Relaxed structures from a DFT study of interstitial H in amorphous In-Ga-Zn oxide (In:Ga:Zn = 3:2:1)

They can include metastable forms and reference structures, such as a clean host or a free molecule. Learned potentials proposed many of the starting structures, and made any amorphous part.

A periodic cell (Ga24HIn36O102Zn12, charge +1), relaxed in r2SCAN:
175
Lattice="13.0886 0 0 0 13.0886 0 0 0 13.0886" pbc="T T T"
O 2.745 0.596 0.118
O 5.103 2.872 0.109
O 8.298 9.934 0.069
O 3.028 10.771 0.152
O 3.778 5.329 0.38
Ga 7.572 8.273 0.393
O 10.592 0.353 0.479
In 12.597 7.316 0.53
O 3.232 8.102 0.624
O 10.754 8.294 0.802
O 0.066 1.145 0.967
O 11.638 5.392 1.038
In 7.136 11.506 1.125
O 0.467 9.171 1.211
O 5.439 10.307 1.169
Ga 8.4 2.826 1.302
O 10.206 3.096 1.319
O 8.028 4.726 1.256
O 5.652 0.082 1.449
Zn 4.655 6.824 1.409
Ga 1.795 1.464 1.469
In 3.742 12.197 1.476
Zn 11.537 1.831 1.845
O 2.159 3.25 1.811
In 4.226 3.785 1.763
In 0.688 4.713 1.766
O 10.882 10.792 1.848
O 7.785 7.613 2.137
Zn 2.11 8.377 2.191
Zn 10.163 12.506 2.27
O 0.778 6.699 2.412
O 5.49 5.376 2.489
Ga 7.26 5.853 2.563
O 2.825 0.557 2.678
In 10.547 4.566 2.723
In 9.848 8.202 2.711
O 8.349 11.973 2.683
O 7.68 2.174 2.844
In 12.617 10.132 2.82
Zn 4.966 9.566 2.942
Zn 5.945 1.25 3.022
O 12.43 3.646 2.98
O 4.06 7.877 3.163
O 11.229 0.623 3.346
O 3.734 11.083 3.304
O 4.625 2.674 3.603
O 10.085 6.315 3.56
O 0.526 11.739 3.706
O 1.261 9.086 3.806
O 11.308 9.02 4.005
Ga 12.823 0.229 4.097
O 0.863 1.69 4.066
O 6.301 10.447 4.119
O 7.443 5.312 4.308
Ga 7.72 12.03 4.408
In 2.964 1.497 4.519
O 9.797 3.48 4.467
In 0.724 7.088 4.477
O 6.053 13.023 4.486
Ga 8.454 2.187 4.587
Ga 0.233 3.353 4.565
In 5.756 4.148 4.839
O 1.145 4.954 4.753
O 8.758 8.344 4.754
In 2.154 10.769 4.758
Ga 4.814 11.655 4.849
O 3.966 5.252 4.942
Ga 3.995 7.158 4.867
O 8.808 0.406 5.013
In 8.923 6.309 5.353
O 6.86 2.5 5.478
In 6.956 9.07 5.509
O 3.241 12.726 5.47
O 5.594 7.441 5.717
In 10.241 9.627 5.678
O 2.423 7.406 5.788
O 4.06 10.207 5.807
O 8.426 10.888 5.756
O 12.463 0.233 5.946
Ga 2.559 4.603 5.927
O 2.252 2.748 6.1
O 12.375 3.228 6.141
Ga 10.586 3.666 6.171
O 12.829 7.481 6.213
In 10.359 0.252 6.415
Zn 6.182 0.992 6.438
O 10.459 5.48 6.482
O 1.013 10.468 6.531
O 11.115 11.24 6.598
O 9.6 2.291 6.824
O 5.838 4.614 6.991
O 7.883 6.856 7.136
Ga 12.867 11.717 7.101
O 5.948 12.271 7.07
In 0.309 1.714 7.248
Ga 6.109 6.424 7.201
Ga 11.5 6.835 7.276
In 1.291 8.551 7.266
O 10.351 8.316 7.424
Zn 3.029 12.663 7.426
Zn 4.978 10.365 7.489
O 6.731 9.495 7.551
O 2.514 5.041 7.711
In 7.8 11.418 7.798
O 4.039 1.18 7.945
O 1.137 12.898 7.853
O 9.205 12.964 8.149
O 6.644 1.733 8.344
O 11.691 1.124 8.405
Ga 6.173 3.561 8.492
Zn 0.753 4.829 8.506
O 12.25 5.861 8.646
In 8.723 1.938 8.704
In 8.253 8.254 8.656
O 5.414 6.936 8.801
O 2.757 8.429 8.768
O 12.879 8.534 8.804
O 3.872 11.305 8.772
O 0.821 2.943 8.909
H 11.346 4.746 8.913
In 3.387 6.394 9.034
O 9.132 10.192 9.005
O 12.247 11.441 8.994
In 2.965 2.596 9.059
O 7.904 3.898 9.132
In 11.15 9.637 9.051
In 5.339 0.035 9.198
O 10.696 3.986 9.15
O 4.681 3.811 9.533
O 6.877 11.845 9.656
In 10.676 12.704 9.726
O 9.36 6.72 9.775
Ga 9.223 4.891 9.86
Ga 3.204 9.922 9.855
In 0.857 12.462 9.961
In 11.817 2.368 10.095
O 2.317 0.791 10.152
O 1.503 5.733 10.2
In 13.01 7.135 10.293
O 9.795 1.452 10.465
O 7.414 8.717 10.556
O 1.696 10.678 10.585
In 5.813 7.447 10.915
O 12.447 0.485 11.029
O 4.013 6.321 11.009
In 7.964 10.761 11.026
O 4.91 0.92 11.076
O 10.807 9.024 11.092
O 4.379 9.229 11.113
O 2.798 3.174 11.322
Ga 9.962 7.438 11.416
O 9.861 11.696 11.395
Zn 1.14 4.14 11.51
O 6.535 5.39 11.527
Ga 3.184 1.336 11.649
O 12.384 3.538 11.688
In 4.687 4.323 11.681
O 9.485 4.542 11.717
O 11.545 6.444 11.674
O 0.86 8.055 11.94
Zn 9.165 0.559 12.22
In 2.49 6.68 12.35
O 7.423 12.475 12.401
Ga 11.216 4.72 12.457
In 1.184 10.108 12.546
Ga 7.993 5.264 12.569
O 8.617 7.024 12.592
O 12.589 11.326 12.613
In 6.146 1.103 12.716
Ga 12.268 0.033 12.837
O 7.968 2.064 12.828
In 10.678 10.284 12.907
O 0.906 5.487 12.952
Ga 4.366 9.441 12.971
O 5.81 7.899 13.082

A periodic cell (Ga24HIn36O102Zn12, charge +1), relaxed in HSE06:
175
Lattice="13.0886 0 0 0 13.0886 0 0 0 13.0886" pbc="T T T"
O 2.747 0.598 0.139
O 5.107 2.876 0.092
O 8.288 9.936 0.06
O 3.011 10.764 0.179
O 3.779 5.323 0.36
Ga 7.57 8.277 0.391
O 10.59 0.356 0.477
In 12.603 7.322 0.539
O 3.23 8.095 0.614
O 10.766 8.298 0.827
O 0.066 1.123 0.973
O 11.647 5.398 1.046
In 7.123 11.507 1.109
O 8.016 4.724 1.24
O 0.462 9.175 1.206
O 5.438 10.308 1.162
Ga 8.408 2.839 1.295
O 5.639 0.079 1.433
O 10.211 3.099 1.355
Zn 4.657 6.826 1.395
Ga 1.789 1.471 1.477
In 3.73 12.205 1.477
In 4.237 3.788 1.742
Zn 11.525 1.799 1.84
O 2.166 3.257 1.807
In 0.706 4.727 1.781
O 10.935 10.834 1.8
O 7.795 7.603 2.127
Zn 2.104 8.385 2.181
Zn 10.148 12.495 2.27
O 0.779 6.709 2.416
O 5.497 5.381 2.452
Ga 7.265 5.843 2.56
O 2.826 0.568 2.678
In 9.845 8.15 2.712
O 8.33 11.944 2.673
O 7.683 2.166 2.823
In 10.597 4.55 2.751
In 12.61 10.135 2.815
Zn 4.963 9.59 2.942
Zn 5.943 1.25 3.012
O 12.476 3.675 3.016
O 4.071 7.894 3.157
O 3.72 11.099 3.304
O 11.221 0.607 3.355
O 4.636 2.69 3.584
O 10.038 6.276 3.557
O 0.494 11.732 3.748
O 1.246 9.103 3.794
O 11.262 9.045 3.972
Ga 12.81 0.233 4.123
O 0.858 1.677 4.073
O 6.292 10.445 4.144
O 7.423 5.313 4.31
Ga 7.698 12.006 4.396
In 2.965 1.509 4.504
O 9.803 3.457 4.469
In 0.758 7.104 4.478
O 6.044 13.017 4.478
Ga 8.449 2.181 4.553
Ga 0.302 3.359 4.598
O 1.168 4.991 4.748
O 8.754 8.317 4.777
In 2.141 10.769 4.759
Ga 4.788 11.672 4.844
In 5.756 4.142 4.85
O 4.006 5.291 4.946
Ga 4.015 7.19 4.864
O 8.776 0.4 4.998
In 8.904 6.29 5.367
O 6.871 2.503 5.464
In 6.97 9.072 5.513
O 3.237 12.753 5.469
O 5.601 7.466 5.736
In 10.237 9.607 5.676
O 8.434 10.885 5.748
O 2.438 7.476 5.758
O 4.036 10.243 5.808
Ga 2.589 4.65 5.914
O 12.427 0.256 5.975
O 2.279 2.811 6.011
O 12.401 3.236 6.149
Ga 10.606 3.645 6.157
O 12.844 7.475 6.205
In 10.322 0.206 6.367
Zn 6.222 0.98 6.426
O 10.46 5.464 6.463
O 1.007 10.471 6.536
O 11.121 11.237 6.539
O 9.653 2.26 6.837
O 5.853 4.613 7.002
Ga 12.853 11.715 7.095
O 5.977 12.271 7.08
Ga 6.103 6.426 7.209
O 7.881 6.845 7.156
In 0.252 1.713 7.301
Ga 11.511 6.814 7.257
In 1.281 8.558 7.266
O 10.379 8.305 7.413
Zn 3.014 12.667 7.429
O 6.741 9.498 7.542
Zn 4.985 10.378 7.476
O 2.5 5.177 7.662
In 7.811 11.403 7.799
O 1.114 12.899 7.86
O 4.035 1.156 7.987
O 9.224 12.947 8.131
O 6.658 1.727 8.332
O 11.706 1.147 8.494
Ga 6.181 3.552 8.498
Zn 0.78 4.833 8.489
O 12.258 5.856 8.636
In 8.729 1.922 8.681
In 8.243 8.249 8.66
O 5.402 6.94 8.803
O 2.742 8.454 8.766
O 12.886 8.53 8.824
O 3.885 11.304 8.775
O 0.912 2.953 8.86
H 11.358 4.742 8.937
In 3.374 6.439 9.036
O 9.141 10.164 8.986
O 12.216 11.433 8.976
In 2.983 2.546 9.114
O 7.918 3.876 9.135
In 11.151 9.612 9.058
In 5.357 0.019 9.197
O 10.707 3.996 9.187
O 4.693 3.771 9.545
O 6.9 11.842 9.652
In 10.666 12.695 9.725
O 9.342 6.715 9.781
Ga 9.22 4.887 9.864
Ga 3.196 9.94 9.857
In 0.824 12.462 9.963
O 2.285 0.772 10.193
In 11.745 2.355 10.173
O 1.5 5.73 10.206
In 13.018 7.119 10.291
O 9.76 1.433 10.458
O 7.391 8.724 10.541
O 1.693 10.697 10.592
In 5.799 7.453 10.916
O 4.002 6.326 11.001
In 7.963 10.753 11.026
O 12.424 0.468 11.051
O 4.907 0.882 11.084
O 10.786 9.022 11.094
O 4.362 9.237 11.119
O 2.807 3.152 11.334
Ga 9.959 7.43 11.408
O 9.852 11.682 11.384
Zn 1.15 4.136 11.513
O 6.527 5.402 11.527
Ga 3.188 1.311 11.664
O 12.38 3.548 11.696
In 4.685 4.327 11.671
O 9.489 4.561 11.727
O 11.549 6.456 11.673
O 0.857 8.046 11.943
Zn 9.15 0.541 12.224
In 2.488 6.675 12.35
O 7.412 12.47 12.399
Ga 11.225 4.744 12.464
In 1.182 10.101 12.541
Ga 7.987 5.28 12.565
O 8.617 7.034 12.588
O 12.59 11.308 12.585
In 6.145 1.105 12.712
O 7.965 2.049 12.843
Ga 12.264 0.004 12.852
In 10.684 10.272 12.899
O 0.915 5.482 12.964
Ga 4.354 9.445 12.973
O 5.813 7.908 13.073

A periodic cell (Ga24HIn36O102Zn12, charge -1), relaxed in r2SCAN:
175
Lattice="13.0886 0 0 0 13.0886 0 0 0 13.0886" pbc="T T T"
O 8.282 9.935 0.034
O 2.786 0.621 0.091
O 5.12 2.906 0.076
O 3.012 10.771 0.236
O 3.773 5.35 0.329
Ga 7.577 8.265 0.354
O 10.59 0.391 0.45
In 12.575 7.325 0.521
O 3.212 8.096 0.603
O 10.744 8.337 0.826
O 0.075 1.175 0.902
O 11.614 5.418 1.063
In 7.14 11.513 1.103
O 7.997 4.731 1.17
O 0.459 9.161 1.195
O 5.437 10.326 1.225
Ga 8.421 2.852 1.292
O 10.229 3.144 1.301
O 5.681 0.112 1.434
Ga 1.803 1.477 1.418
Zn 4.647 6.843 1.378
In 3.779 12.204 1.528
In 4.228 3.789 1.721
Zn 11.543 1.839 1.788
O 2.165 3.265 1.789
In 0.696 4.74 1.809
O 11.01 10.903 1.756
O 7.784 7.602 2.101
Zn 2.106 8.368 2.191
Zn 10.163 12.527 2.256
O 5.466 5.385 2.465
Ga 7.248 5.841 2.5
O 0.793 6.711 2.476
O 2.799 0.569 2.649
In 9.821 8.198 2.713
O 8.392 11.862 2.666
In 10.58 4.555 2.778
In 12.643 10.15 2.812
O 7.771 2.187 2.856
Zn 6.023 1.283 3.021
O 12.468 3.675 3.02
Zn 4.954 9.624 3.038
O 4.078 7.889 3.148
O 11.246 0.654 3.298
O 3.778 11.145 3.374
O 4.635 2.674 3.567
O 10.108 6.332 3.558
O 0.551 11.753 3.702
O 1.273 9.109 3.8
O 0.852 1.691 4.027
O 11.249 9.114 3.959
Ga 12.82 0.233 4.079
O 6.32 10.438 4.204
O 7.425 5.322 4.255
Ga 7.737 11.997 4.39
O 6.107 13.015 4.393
In 2.964 1.479 4.489
O 9.825 3.565 4.53
In 0.729 7.117 4.536
Ga 8.553 2.19 4.649
Ga 0.255 3.345 4.619
In 5.755 4.141 4.812
Ga 3.987 7.127 4.834
O 8.755 8.318 4.763
In 2.2 10.788 4.764
O 8.87 0.356 4.943
O 1.115 4.976 4.882
O 3.942 5.216 4.966
Ga 4.92 11.709 5.1
In 8.924 6.267 5.326
O 6.886 2.509 5.414
O 3.269 12.758 5.507
In 6.963 9.036 5.555
O 5.572 7.415 5.71
In 10.247 9.602 5.699
O 2.449 7.411 5.783
O 4.048 10.198 5.835
O 8.444 10.865 5.78
O 12.455 0.191 5.923
O 2.176 2.713 6.035
Ga 2.559 4.56 6.002
O 12.348 3.188 6.159
O 12.763 7.606 6.204
Ga 10.583 3.673 6.343
In 10.346 0.2 6.439
Zn 6.267 1.049 6.43
O 10.453 5.507 6.493
O 1.032 10.466 6.527
O 9.496 2.241 6.675
O 11.129 11.191 6.658
O 5.941 12.317 6.883
O 5.843 4.577 6.972
O 7.858 6.865 7.1
Ga 12.886 11.705 7.108
In 0.284 1.69 7.25
Ga 6.093 6.385 7.19
Ga 11.507 6.831 7.293
In 1.331 8.581 7.345
O 10.343 8.318 7.455
Zn 3.062 12.742 7.46
O 6.647 9.477 7.58
Zn 4.683 9.869 7.609
O 2.618 4.742 7.85
In 7.702 11.419 7.769
O 1.143 12.905 7.848
O 4.054 1.294 7.926
O 9.144 12.971 8.139
H 1.61 6.921 8.215
O 11.622 1.084 8.331
O 6.709 1.745 8.331
Ga 6.188 3.561 8.51
Zn 0.712 4.846 8.566
In 8.261 8.251 8.633
O 3.171 8.851 8.593
In 8.812 2.051 8.689
O 12.249 5.93 8.681
O 10.488 3.68 8.849
O 5.349 6.918 8.754
O 3.987 11.479 8.767
O 0.719 2.936 8.92
In 3.271 6.552 8.945
O 12.938 8.692 8.903
In 2.943 2.721 9.014
In 11.137 9.68 9.038
O 9.094 10.205 8.983
O 12.251 11.482 9.014
In 5.348 0.11 9.167
O 7.862 3.989 9.155
O 4.746 3.74 9.602
O 6.851 11.869 9.631
Ga 9.379 4.873 9.687
O 9.393 6.716 9.72
In 10.639 12.721 9.698
Ga 3.333 10.178 9.936
In 11.774 2.44 10.001
In 0.837 12.527 9.969
O 2.316 0.853 10.101
O 1.438 5.677 10.323
In 12.992 7.147 10.266
O 9.775 1.423 10.479
O 7.402 8.705 10.529
O 1.771 10.802 10.635
O 3.947 6.411 10.921
In 5.765 7.486 10.883
O 12.427 0.561 10.988
In 7.955 10.77 10.985
O 4.911 0.91 11.075
O 10.768 9.033 11.075
O 4.45 9.366 11.169
O 2.773 3.205 11.329
Ga 9.957 7.425 11.367
O 9.856 11.688 11.378
O 6.476 5.464 11.534
Ga 3.186 1.368 11.605
Zn 1.083 4.122 11.555
In 4.662 4.363 11.645
O 9.515 4.569 11.616
O 12.322 3.551 11.67
O 11.545 6.476 11.707
O 0.856 8.089 11.91
Zn 9.155 0.572 12.195
In 2.447 6.675 12.311
O 7.421 12.483 12.38
Ga 11.191 4.737 12.48
Ga 7.999 5.253 12.459
In 1.191 10.126 12.544
O 12.607 11.362 12.506
O 8.625 7.018 12.557
In 6.145 1.123 12.7
Ga 12.253 0.061 12.781
O 7.972 2.077 12.83
In 10.691 10.297 12.873
O 0.877 5.514 13.01
Ga 4.369 9.46 13.028
O 5.8 7.923 13.077

A periodic cell (Ga24HIn36O102Zn12, charge -1), relaxed in HSE06:
175
Lattice="13.0886 0 0 0 13.0886 0 0 0 13.0886" pbc="T T T"
O 8.266 9.942 0.029
O 2.785 0.626 0.093
O 5.128 2.913 0.065
O 3.777 5.346 0.313
O 2.99 10.764 0.251
O 10.59 0.368 0.442
Ga 7.568 8.277 0.358
In 12.585 7.323 0.519
O 3.212 8.091 0.6
O 10.754 8.324 0.83
O 0.074 1.154 0.897
O 11.633 5.422 1.067
In 7.122 11.517 1.088
O 7.993 4.733 1.172
O 0.452 9.156 1.197
O 5.426 10.335 1.219
Ga 8.434 2.867 1.284
O 10.242 3.144 1.329
O 5.664 0.108 1.411
Ga 1.797 1.485 1.413
Zn 4.653 6.847 1.368
In 3.766 12.206 1.521
In 4.245 3.797 1.706
O 11.023 10.888 1.737
Zn 11.516 1.787 1.762
O 2.181 3.271 1.776
In 0.728 4.756 1.825
O 7.787 7.604 2.097
Zn 2.1 8.367 2.188
Zn 10.152 12.489 2.252
O 5.481 5.395 2.431
Ga 7.263 5.839 2.514
O 0.812 6.716 2.492
O 2.809 0.578 2.631
In 9.823 8.162 2.704
O 8.363 11.857 2.654
O 7.765 2.175 2.827
In 10.646 4.548 2.788
In 12.633 10.136 2.817
Zn 6.011 1.277 3.003
Zn 4.943 9.65 3.042
O 12.534 3.741 3.082
O 4.087 7.902 3.156
O 11.234 0.624 3.289
O 3.76 11.165 3.375
O 10.013 6.288 3.525
O 4.645 2.69 3.555
O 0.515 11.736 3.737
O 1.27 9.118 3.8
O 11.213 9.111 3.942
O 0.847 1.669 3.996
Ga 12.804 0.233 4.09
O 6.309 10.444 4.22
O 7.405 5.323 4.272
Ga 7.717 11.984 4.381
O 6.1 13.018 4.387
In 2.962 1.478 4.458
O 9.837 3.515 4.483
In 0.777 7.129 4.55
Ga 8.542 2.173 4.59
Ga 0.367 3.343 4.658
In 5.759 4.132 4.83
Ga 4.015 7.152 4.842
O 8.747 8.306 4.787
In 2.19 10.792 4.765
O 8.842 0.356 4.943
O 1.144 5.028 4.916
O 3.985 5.246 4.985
Ga 4.905 11.732 5.106
In 8.901 6.271 5.34
O 6.909 2.516 5.402
O 3.27 12.79 5.509
In 6.967 9.052 5.558
O 5.594 7.434 5.727
In 10.239 9.593 5.695
O 2.481 7.448 5.793
O 4.031 10.232 5.836
O 8.442 10.865 5.772
O 12.423 0.217 5.935
O 2.161 2.776 5.914
Ga 2.595 4.602 6.007
O 12.38 3.192 6.152
Ga 10.608 3.656 6.236
O 12.788 7.607 6.2
In 10.317 0.181 6.417
Zn 6.333 1.042 6.422
O 10.467 5.489 6.44
O 1.028 10.472 6.531
O 11.128 11.202 6.592
O 9.55 2.241 6.687
O 5.957 12.323 6.881
O 5.86 4.576 6.986
O 7.866 6.848 7.133
Ga 12.867 11.704 7.092
Ga 6.097 6.385 7.199
In 0.212 1.685 7.295
Ga 11.521 6.815 7.259
O 10.37 8.309 7.442
In 1.33 8.595 7.356
Zn 3.047 12.771 7.469
O 6.652 9.482 7.572
Zn 4.676 9.893 7.606
In 7.705 11.409 7.767
O 1.115 12.912 7.844
O 2.637 4.744 7.853
O 4.037 1.307 7.968
O 9.147 12.961 8.122
H 1.624 6.929 8.226
O 6.731 1.744 8.324
O 11.609 1.087 8.388
Ga 6.195 3.551 8.52
Zn 0.719 4.835 8.564
In 8.256 8.248 8.642
O 3.164 8.873 8.595
In 8.844 2.068 8.682
O 12.268 5.942 8.654
O 5.336 6.918 8.753
O 3.988 11.496 8.775
O 0.74 2.927 8.911
O 10.487 3.676 8.948
In 3.272 6.562 8.943
O 12.949 8.691 8.924
In 11.14 9.652 9.049
O 9.105 10.183 8.963
O 12.22 11.471 8.99
In 2.94 2.721 9.054
In 5.359 0.115 9.162
O 7.864 3.975 9.174
O 4.758 3.721 9.619
O 6.858 11.868 9.62
Ga 9.362 4.869 9.729
O 9.378 6.712 9.739
In 10.617 12.703 9.691
Ga 3.323 10.194 9.937
In 0.816 12.519 9.957
O 2.284 0.844 10.119
In 11.747 2.416 10.059
O 1.427 5.668 10.328
In 13.001 7.133 10.261
O 9.756 1.39 10.477
O 7.371 8.72 10.509
O 1.762 10.815 10.641
O 3.935 6.422 10.913
In 5.75 7.496 10.885
O 12.418 0.532 10.996
In 7.944 10.769 10.98
O 4.909 0.889 11.077
O 10.759 9.024 11.078
O 4.431 9.379 11.174
O 2.779 3.191 11.326
Ga 9.963 7.414 11.375
O 9.845 11.661 11.364
O 6.467 5.483 11.545
Ga 3.184 1.348 11.601
Zn 1.088 4.124 11.568
In 4.665 4.366 11.643
O 12.323 3.543 11.694
O 9.509 4.593 11.657
O 11.555 6.474 11.703
O 0.856 8.081 11.912
Zn 9.143 0.556 12.195
In 2.45 6.677 12.312
O 7.407 12.478 12.373
Ga 11.201 4.745 12.488
Ga 7.986 5.282 12.476
In 1.183 10.116 12.543
O 12.599 11.335 12.507
O 8.616 7.04 12.555
In 6.143 1.128 12.694
Ga 12.255 0.031 12.784
O 7.969 2.059 12.848
In 10.688 10.281 12.867
O 0.893 5.52 13.026
Ga 4.356 9.465 13.029
O 5.798 7.939 13.069

A periodic cell (Ga24HIn36O102Zn12, charge +1), relaxed in r2SCAN:
175
Lattice="13.0886 0 0 0 13.0886 0 0 0 13.0886" pbc="T T T"
O 5.852 7.857 0.012
O 2.798 0.634 0.069
O 5.146 2.899 0.148
O 8.313 9.884 0.092
O 3.002 10.791 0.191
O 3.746 5.347 0.415
Ga 7.637 8.192 0.367
O 10.618 0.373 0.508
In 12.599 7.322 0.547
O 3.228 8.115 0.602
O 0.084 1.184 0.918
O 10.765 8.275 0.89
O 11.651 5.376 1.143
O 5.44 10.305 1.139
O 8.013 4.713 1.203
O 0.468 9.173 1.202
In 7.144 11.472 1.158
Ga 1.816 1.51 1.37
Ga 8.38 2.836 1.38
Zn 4.673 6.836 1.392
O 5.62 0.069 1.5
O 10.182 3.075 1.478
In 3.684 12.25 1.504
Zn 11.56 1.815 1.833
In 4.224 3.804 1.771
In 0.707 4.723 1.811
O 10.937 10.845 1.823
O 2.154 3.255 1.882
O 7.886 7.531 2.116
Zn 2.121 8.402 2.181
Zn 10.196 12.528 2.3
O 0.805 6.707 2.434
O 5.497 5.382 2.495
Ga 7.267 5.807 2.539
O 2.658 0.594 2.716
O 8.36 12.039 2.684
In 10.581 4.536 2.842
In 9.887 8.098 2.79
In 12.624 10.156 2.818
Zn 4.961 9.614 2.905
Zn 5.959 1.26 3.04
O 7.64 2.264 2.954
O 12.479 3.571 3.027
O 4.088 7.925 3.122
O 3.727 11.115 3.305
O 11.312 0.64 3.358
O 4.625 2.676 3.589
O 10.285 6.284 3.801
O 1.247 9.105 3.791
O 0.515 11.741 3.798
O 11.288 9.076 4.017
O 6.324 10.491 4.06
Ga 12.825 0.22 4.226
O 7.478 5.294 4.298
Ga 7.721 12.081 4.415
In 0.75 7.082 4.479
O 6.05 13.055 4.513
In 3.011 1.527 4.575
O 9.77 3.516 4.587
O 0.855 1.667 4.704
Ga 8.399 2.219 4.712
Ga 0.182 3.399 4.655
In 5.73 4.163 4.815
O 1.192 4.916 4.773
O 3.965 5.34 4.822
Ga 4.036 7.221 4.825
O 8.73 8.289 4.792
In 2.163 10.751 4.782
Ga 4.823 11.679 4.844
O 8.827 0.428 5.013
In 8.91 6.276 5.443
In 6.941 9.122 5.457
O 3.239 12.71 5.463
O 6.795 2.522 5.595
O 2.455 7.508 5.717
O 5.638 7.46 5.702
In 10.217 9.608 5.69
O 8.45 10.913 5.743
O 4.11 10.205 5.792
Ga 2.662 4.682 5.928
O 12.267 0.079 6.032
O 12.33 3.318 6.242
O 12.838 7.383 6.217
O 2.78 2.859 6.264
Ga 10.53 3.621 6.287
In 10.23 0.212 6.542
Zn 6.029 1.028 6.567
O 1.023 10.432 6.576
O 9.516 2.256 6.892
O 5.61 4.661 6.934
O 10.181 5.357 6.928
O 11.074 11.041 6.889
O 6.007 12.221 7.056
In 0.16 1.635 7.227
Ga 6.042 6.432 7.215
Ga 12.841 11.637 7.182
O 7.864 6.679 7.279
In 1.31 8.493 7.26
O 10.261 8.274 7.39
Zn 3.026 12.562 7.419
Ga 11.605 6.989 7.499
O 6.761 9.461 7.514
Zn 5.023 10.384 7.492
O 2.327 5.303 7.615
O 4.197 1.025 7.82
In 7.806 11.416 7.832
O 1.125 12.891 7.818
O 9.152 12.977 8.279
Ga 6.087 3.594 8.408
O 11.624 1.151 8.471
O 6.654 1.77 8.494
Zn 0.648 4.791 8.481
In 2.998 2.537 8.644
O 0.902 2.906 8.738
Ga 9.29 5.181 8.68
In 8.195 8.275 8.663
O 12.713 8.407 8.687
O 7.778 4.144 8.837
O 12.167 5.803 8.758
O 5.345 6.972 8.803
O 2.656 8.389 8.846
O 3.863 11.261 8.759
In 8.732 2.117 8.88
In 11.099 9.697 9.012
In 3.343 6.338 9.071
O 9.082 10.185 9.057
O 12.291 11.456 9.103
In 5.375 0.017 9.268
O 10.216 3.748 9.439
O 4.538 3.803 9.423
O 9.402 6.754 9.631
O 6.795 11.709 9.683
In 10.67 12.695 9.809
Ga 3.187 9.9 9.857
O 2.421 0.842 10.011
In 0.899 12.537 9.971
In 11.697 2.412 10.145
O 1.485 5.692 10.224
In 12.987 7.093 10.303
O 9.753 1.355 10.603
O 7.399 8.67 10.588
O 1.72 10.733 10.593
H 9.682 4.062 10.922
In 5.792 7.412 10.935
O 12.481 0.533 11.041
O 3.998 6.295 11.035
O 4.941 0.942 11.1
O 10.812 8.969 11.067
O 4.363 9.216 11.123
In 7.949 10.722 11.07
Ga 9.96 7.359 11.301
O 9.855 11.633 11.449
O 2.795 3.201 11.488
Zn 1.151 4.135 11.508
O 6.494 5.319 11.502
Ga 3.195 1.394 11.561
O 12.408 3.535 11.707
In 4.639 4.293 11.684
O 11.535 6.428 11.733
O 9.57 4.357 11.891
O 0.845 8.063 11.909
Zn 9.136 0.504 12.311
In 2.465 6.674 12.36
O 7.393 12.441 12.432
Ga 11.305 4.731 12.54
Ga 7.989 5.182 12.477
O 8.645 6.935 12.509
In 1.176 10.118 12.531
O 12.582 11.326 12.59
Ga 12.271 0.03 12.833
In 6.122 1.09 12.777
O 7.96 2.003 12.943
In 10.683 10.229 12.918
O 0.86 5.506 12.984
Ga 4.344 9.468 12.966
